Relaxed point defects in Cd2STe (R3m)

Each is one defect in a periodic cell, named by the atoms that it adds and removes. Nearby atoms may have rearranged, and its site needn't be the most stable one. Unless it was free, the lattice is the bulk crystal's, which may come from another functional.

Cd in place of one Te atom (Cd25S12Te11, charge -1, atomic moments summing to 0.5 μB), relaxed in r2SCAN:
48
Lattice="-8.7863 2.5364 -7.2008 -2.1966 -8.8773 -7.2008 -10.9829 1.2682 7.2008" pbc="T T T"
S -10.948 -6.32 -11.75
Cd -11.034 -3.789 -11.096
Te -15.789 -3.863 -8.384
Te -6.615 -3.823 -8.375
Te -11.135 -3.676 -8.282
Te -3.992 -7.712 -8.227
Te -8.674 0.389 -8.223
Cd -8.913 -5.144 -7.495
Cd -13.456 -5.004 -7.356
Cd -10.849 -1.08 -7.246
Cd -21.102 -4.577 -6.968
Cd -18.057 -5.183 -6.948
S -8.701 -5.023 -4.972
S -13.277 -5.036 -4.831
S -4.415 -5.077 -4.707
S -15.359 -1.257 -4.728
S -10.967 -1.254 -4.698
S -6.605 -1.285 -4.704
S -13.156 2.543 -4.698
S -17.54 -5.112 -4.47
S -19.784 -1.219 -4.472
Cd -11.003 -6.343 -4.242
Cd -6.654 -6.308 -4.054
Cd -8.792 -2.61 -4.054
Cd -13.174 -2.559 -4.011
Cd -17.535 -2.516 -3.985
Cd -4.409 -2.545 -4.018
Cd -15.393 1.289 -4.011
Cd -10.979 1.268 -3.991
Cd -15.313 -6.354 -3.863
Cd -6.605 1.217 -3.888
Cd -10.483 -6.055 -1.69
Te -9.043 -2.858 -1.18
Te -4.415 -2.547 -1.16
Te -10.958 1.28 -1.155
Te -13.172 -2.551 -1.15
Te -6.548 1.073 -1.076
Te -15.382 1.279 -1.149
Cd -15.412 -3.868 -0.083
Cd -6.646 -3.836 -0.084
Cd -8.858 -0.269 -0.146
Cd -17.64 -0.007 -0.081
Cd -13.177 -0.001 -0.013
Cd -4.156 0.022 -0.044
Cd -11.317 -4.167 0.252
S -8.802 -0.096 2.377
S -13.179 -0.001 2.54
Cd -10.962 -1.205 3.341

One interstitial Cd atom (Cd49S24Te24, charge +2), relaxed in r2SCAN:
97
Lattice="4.3931 -12.6819 -7.2008 8.7863 -10.1455 7.2008 -10.9829 -11.4137 0" pbc="T T T"
Cd -6.512 -24.051 -7.178
S -2.208 -24.088 -4.659
S -4.393 -20.3 -4.662
S -0.011 -20.299 -4.664
S 2.189 -16.488 -4.674
S -0.004 -12.689 -4.669
S 4.386 -12.685 -4.667
S -2.208 -16.495 -4.62
S 6.586 -16.477 -4.616
S 2.202 -8.885 -4.614
Cd -0.012 -25.356 -3.981
Cd -4.388 -25.34 -3.958
Cd -6.567 -21.568 -3.954
Cd -2.201 -21.562 -3.958
Cd 2.179 -21.569 -3.981
Cd -0.003 -17.778 -3.971
Cd 4.378 -17.769 -3.972
Cd 2.19 -13.957 -3.973
Cd -2.211 -13.946 -3.96
Cd -0.021 -10.152 -3.969
Cd -4.413 -17.777 -3.942
Te 2.238 -29.17 -1.158
Te 0.007 -25.376 -1.158
Te 4.387 -25.338 -1.165
Te 2.202 -21.553 -1.158
Te 6.554 -21.553 -1.178
Te 4.388 -17.762 -1.152
Te 0.013 -17.744 -1.153
Te 2.185 -13.955 -1.154
Te -6.58 -13.92 -1.163
Te -0.03 -10.155 -1.152
Te -2.22 -6.379 -1.181
Te -2.179 -21.547 -1.127
Te 10.975 -21.438 -1.137
Te 8.769 -17.786 -1.145
Te -4.409 -17.745 -1.132
Te 6.587 -13.964 -1.13
Te -2.195 -13.948 -1.144
Te -4.397 -10.153 -1.146
Te 4.368 -10.152 -1.127
Te 2.152 -6.349 -1.147
Cd -2.183 -26.649 -0.056
Cd -4.39 -22.823 -0.094
Cd -6.613 -19.015 -0.05
Cd 4.416 -30.449 0.009
Cd 2.206 -26.628 -0.027
Cd 0.025 -22.841 -0.046
Cd 4.375 -22.816 0.004
Cd 8.692 -22.782 0.026
Cd -2.189 -18.993 -0.045
Cd 2.193 -19.026 -0.019
Cd 6.561 -19.036 -0.002
Cd -4.391 -15.203 -0.02
Cd -0.009 -15.217 -0.015
Cd 4.372 -15.231 -0.04
Cd -6.584 -11.398 0.013
Cd -2.216 -11.423 -0.006
Cd 2.155 -11.424 -0.036
Cd -4.4 -7.637 0.011
Cd -0.037 -7.633 -0.007
Cd -2.202 -3.91 0.02
Cd 0.024 -30.187 0.105
Cd 6.355 -26.767 0.104
Cd -8.559 -15.33 0.105
S 2.203 -26.646 2.513
S 0.041 -22.824 2.502
S 4.393 -22.829 2.532
S -2.175 -18.99 2.505
S 2.194 -19.028 2.518
S 6.579 -19.039 2.525
S 4.372 -15.26 2.505
S 8.796 -15.266 2.493
S -4.404 -15.205 2.52
S -0.013 -15.217 2.524
S -2.218 -11.414 2.527
S 2.141 -11.405 2.507
S -0.023 -7.609 2.52
S 4.352 -7.577 2.498
S 6.584 -11.415 2.56
Cd -2.035 -24.194 3.119
Cd -4.4 -20.104 3.12
Cd 4.217 -12.776 3.131
Cd 0.027 -27.895 3.233
Cd 2.222 -24.122 3.204
Cd 0.011 -20.285 3.194
Cd 4.381 -20.299 3.232
Cd -6.57 -16.465 3.232
Cd -2.212 -16.454 3.206
Cd 2.159 -16.506 3.204
Cd 6.583 -16.513 3.192
Cd -0.048 -12.694 3.201
Cd 2.163 -8.865 3.192
Cd 6.583 -11.42 5.156
Te 0.024 -20.283 6.028
Te 2.211 -16.508 6.041
Te 8.889 -12.751 6.061
Te 4.278 -12.747 6.067

One S vacancy (Cd48S23Te24, charge +2), relaxed in r2SCAN:
95
Lattice="4.3931 -12.6819 -7.2008 8.7863 -10.1455 7.2008 -10.9829 -11.4137 0" pbc="T T T"
S -2.034 -24.122 -4.7
S -0.014 -20.362 -4.721
S -4.319 -20.162 -4.69
S 2.121 -16.623 -4.702
S 6.673 -16.63 -4.69
S -2.168 -16.443 -4.706
S -0.147 -12.667 -4.701
Cd 0.179 -25.392 -3.983
Cd -2.181 -21.581 -3.955
Cd 2.209 -21.579 -4.004
Cd -0.085 -17.891 -3.987
Cd 4.396 -17.81 -3.963
Cd -4.348 -17.611 -3.983
Cd -2.356 -13.92 -3.989
Cd -0.042 -10.11 -3.965
Cd -3.624 -25.819 -3.751
Cd -6.592 -20.68 -3.753
Cd 1.43 -14.391 -3.767
Te 2.211 -29.13 -1.193
Te -0.013 -25.363 -1.162
Te 4.388 -25.363 -1.173
Te 2.176 -21.561 -1.185
Te 6.575 -21.561 -1.179
Te -2.146 -21.516 -1.155
Te -4.403 -17.778 -1.161
Te 4.402 -17.804 -1.168
Te -0.005 -17.729 -1.169
Te 8.782 -17.738 -1.171
Te -6.545 -13.985 -1.196
Te -2.184 -13.982 -1.17
Te 2.242 -13.931 -1.172
Te 6.529 -13.902 -1.168
Te -4.386 -10.163 -1.19
Te 4.403 -10.224 -1.166
Te -0.038 -10.123 -1.17
Te -2.203 -6.358 -1.178
Te 2.209 -6.362 -1.174
Te 10.861 -21.479 -1.142
Cd 4.37 -22.822 -0.066
Cd 2.17 -19.035 -0.054
Cd 8.741 -15.19 -0.055
Cd -2.215 -11.447 -0.056
Cd -4.392 -7.638 -0.058
Cd 4.384 -30.351 -0.029
Cd 0.033 -30.337 -0.025
Cd 2.189 -26.606 -0.028
Cd 6.572 -26.635 -0.044
Cd 8.719 -22.892 -0.039
Cd -4.3 -22.772 -0.013
Cd 0.015 -22.839 -0.011
Cd -2.187 -18.981 -0.004
Cd 6.619 -19.043 -0.036
Cd -8.687 -15.253 -0.024
Cd -4.366 -15.252 -0.018
Cd 4.393 -15.303 -0.041
Cd 0.04 -15.195 -0.017
Cd -6.532 -11.491 -0.038
Cd 2.124 -11.379 -0.042
Cd 4.39 -7.668 -0.049
Cd -0.002 -7.585 -0.035
Cd -2.289 -3.832 -0.041
S 2.184 -26.607 2.509
S -0.036 -22.805 2.527
S 4.315 -22.8 2.474
S -2.191 -19.038 2.533
S 2.203 -19.003 2.481
S 6.576 -19.018 2.495
S 10.908 -18.885 2.509
S -4.365 -15.24 2.516
S 0.014 -15.223 2.506
S 4.385 -15.216 2.483
S 8.726 -15.182 2.479
S -2.117 -11.416 2.48
S 2.216 -11.423 2.481
S 6.597 -11.407 2.515
S 4.398 -7.68 2.484
S -0.001 -7.624 2.497
Cd -0.071 -27.75 3.207
Cd -2.209 -24.102 3.207
Cd 2.148 -24.075 3.171
Cd -4.394 -20.291 3.208
Cd 0.042 -20.26 3.19
Cd 4.376 -20.276 3.188
Cd -6.484 -16.624 3.211
Cd -2.169 -16.501 3.175
Cd 2.197 -16.483 3.204
Cd 6.559 -16.49 3.204
Cd 0.047 -12.701 3.208
Cd 4.406 -12.686 3.152
Cd 2.184 -8.905 3.206
Te 0.127 -20.22 6.045
Te 2.22 -16.48 6.027
Te 4.367 -12.695 5.985
Te 8.795 -12.828 6.06
Cd -2.195 -21.559 6.351

One Cd vacancy (Cd47S24Te24, charge -2), relaxed in r2SCAN:
95
Lattice="4.3931 -12.6819 -7.2008 8.7863 -10.1455 7.2008 -10.9829 -11.4137 0" pbc="T T T"
S -2.216 -24.096 -4.684
S -4.398 -20.299 -4.677
S -0.003 -20.283 -4.702
S -2.181 -16.495 -4.704
S 2.179 -16.475 -4.716
S 6.596 -16.49 -4.668
S 0.016 -12.728 -4.715
S 4.393 -12.688 -4.679
Cd -0.026 -25.368 -3.973
Cd -2.187 -21.552 -3.99
Cd 2.188 -21.555 -3.993
Cd -4.373 -17.759 -3.988
Cd 0.009 -17.752 -3.981
Cd 4.366 -17.748 -4.012
Cd -2.166 -13.973 -3.974
Cd 0.005 -10.196 -4.013
Cd -4.403 -25.372 -3.945
Cd -6.592 -21.57 -3.946
Cd 2.2 -13.965 -3.95
Te -2.186 -21.565 -1.168
Te 2.229 -21.579 -1.16
Te 4.409 -17.749 -1.182
Te 0.017 -10.163 -1.18
Te -4.394 -10.141 -1.154
Te 2.183 -29.18 -1.142
Te -0.004 -25.379 -1.133
Te 4.417 -25.414 -1.131
Te 6.647 -21.577 -1.138
Te 10.948 -21.577 -1.136
Te -4.39 -17.778 -1.146
Te 0.028 -17.741 -1.148
Te 8.784 -17.748 -1.134
Te -6.585 -13.965 -1.141
Te -2.176 -13.965 -1.136
Te 2.24 -13.939 -1.119
Te 6.565 -13.938 -1.116
Te 4.397 -10.189 -1.114
Te 2.214 -6.359 -1.131
Te -2.171 -6.306 -1.145
Cd 6.77 -26.54 -0.067
Cd 8.797 -23.054 -0.076
Cd -4.385 -7.574 -0.058
Cd -2.369 -3.705 -0.076
Cd 4.401 -30.43 -0.022
Cd 2.212 -26.637 -0.01
Cd 4.443 -22.859 -0.045
Cd 0.015 -22.824 -0.026
Cd 10.97 -19.055 -0.012
Cd -2.168 -19.03 -0.022
Cd 2.23 -19.036 -0.032
Cd 6.581 -19.048 -0.029
Cd -4.381 -15.236 -0.01
Cd 0.045 -15.204 0.019
Cd 8.759 -15.21 0.022
Cd -6.594 -11.413 -0.027
Cd -2.185 -11.406 -0.026
Cd 4.399 -7.654 0.019
Cd -0.014 -7.628 -0.031
Cd 2.18 -3.811 -0.01
Cd -4.363 -22.82 0.08
Cd 4.399 -15.25 0.089
Cd 2.181 -11.413 0.092
S 2.203 -26.65 2.537
S 4.428 -22.855 2.514
S 0.071 -22.84 2.515
S 2.201 -19.083 2.509
S 6.608 -19.083 2.511
S -2.144 -18.978 2.518
S 10.987 -19.031 2.533
S -4.393 -15.224 2.533
S -2.26 -11.406 2.515
S 6.749 -11.332 2.545
S -0.034 -7.584 2.509
S 4.399 -15.376 2.553
S 0.027 -15.201 2.552
S 8.785 -15.224 2.556
S 2.062 -11.34 2.554
S 4.403 -7.624 2.553
Cd -0.023 -27.9 3.23
Cd 2.239 -24.109 3.219
Cd -2.182 -24.042 3.213
Cd -4.318 -20.318 3.212
Cd 0.011 -20.313 3.213
Cd 4.407 -20.317 3.21
Cd -6.589 -16.524 3.227
Cd -2.15 -16.454 3.216
Cd 2.263 -16.531 3.218
Cd 6.537 -16.532 3.213
Cd -0.004 -12.613 3.221
Cd 2.144 -8.913 3.218
Te 4.393 -12.701 5.681
Te -0.015 -20.294 6.054
Te 2.177 -16.457 6.065
Te 8.771 -12.718 6.065
Cd 8.76 -10.169 7.17
